Relaxed structures from a DFT study of SiH2 adsorbed on Ir(111)

They can include metastable forms and reference structures, such as a clean host or a free molecule. Learned potentials proposed many of the starting structures, and made any amorphous part.

A slab (H2Ir96Si), relaxed in rev-vdW-DF2 with the first 64 atoms held:
99
Lattice="10.9144 0 0 -5.4572 9.4522 0 0 0 27.5" pbc="T T F"
Ir 1.364 0.788 6
Ir 4.093 0.788 6
Ir 6.822 0.788 6
Ir 9.55 0.788 6
Ir 0 3.151 6
Ir 2.729 3.151 6
Ir 5.457 3.151 6
Ir 8.186 3.151 6
Ir -1.364 5.514 6
Ir 1.364 5.514 6
Ir 4.093 5.514 6
Ir 6.822 5.514 6
Ir -2.729 7.877 6
Ir 0 7.877 6
Ir 2.729 7.877 6
Ir 5.457 7.877 6
Ir 0 0 8.228
Ir 2.729 0 8.228
Ir 5.457 0 8.228
Ir 8.186 0 8.228
Ir -1.364 2.363 8.228
Ir 1.364 2.363 8.228
Ir 4.093 2.363 8.228
Ir 6.822 2.363 8.228
Ir -2.729 4.726 8.228
Ir 0 4.726 8.228
Ir 2.729 4.726 8.228
Ir 5.457 4.726 8.228
Ir -4.093 7.089 8.228
Ir -1.364 7.089 8.228
Ir 1.364 7.089 8.228
Ir 4.093 7.089 8.228
Ir 0 1.575 10.456
Ir 2.729 1.575 10.456
Ir 5.457 1.575 10.456
Ir 8.186 1.575 10.456
Ir -1.364 3.938 10.456
Ir 1.364 3.938 10.456
Ir 4.093 3.938 10.456
Ir 6.822 3.938 10.456
Ir -2.729 6.301 10.456
Ir 0 6.301 10.456
Ir 2.729 6.301 10.456
Ir 5.457 6.301 10.456
Ir -4.093 8.665 10.456
Ir -1.364 8.665 10.456
Ir 1.364 8.665 10.456
Ir 4.093 8.665 10.456
Ir 1.364 0.788 12.684
Ir 4.093 0.788 12.684
Ir 6.822 0.788 12.684
Ir 9.55 0.788 12.684
Ir 0 3.151 12.684
Ir 2.729 3.151 12.684
Ir 5.457 3.151 12.684
Ir 8.186 3.151 12.684
Ir -1.364 5.514 12.684
Ir 1.364 5.514 12.684
Ir 4.093 5.514 12.684
Ir 6.822 5.514 12.684
Ir -2.729 7.877 12.684
Ir 0 7.877 12.684
Ir 2.729 7.877 12.684
Ir 5.457 7.877 12.684
Ir 0.013 0.006 14.905
Ir 5.459 -0.001 14.897
Ir -1.35 2.363 14.905
Ir 1.379 2.367 14.922
Ir 4.087 2.358 14.905
Ir 6.823 2.36 14.905
Ir -2.723 4.726 14.903
Ir -0.002 4.723 14.89
Ir 2.727 4.712 14.908
Ir 5.452 4.718 14.902
Ir -4.085 7.091 14.901
Ir -1.357 7.089 14.911
Ir 1.369 7.082 14.898
Ir 4.095 7.083 14.902
Ir -2.726 9.451 14.888
Ir 2.734 9.45 14.897
Ir -0.018 1.554 17.093
Ir 5.481 1.564 17.086
Ir 8.197 1.567 17.081
Ir -1.361 3.938 17.08
Ir 4.13 3.946 17.079
Ir 6.837 3.933 17.082
Ir -2.718 6.297 17.083
Ir 0.018 6.295 17.08
Ir 2.743 6.308 17.083
Ir 5.473 6.297 17.082
Ir -4.08 8.651 17.077
Ir -1.352 8.66 17.081
Ir 1.378 8.658 17.078
Ir 4.104 8.655 17.083
Ir 2.769 1.538 17.17
Ir 1.361 3.968 17.17
Si 1.991 2.708 19.084
H 0.905 2.092 19.922
H 2.999 3.281 20.037
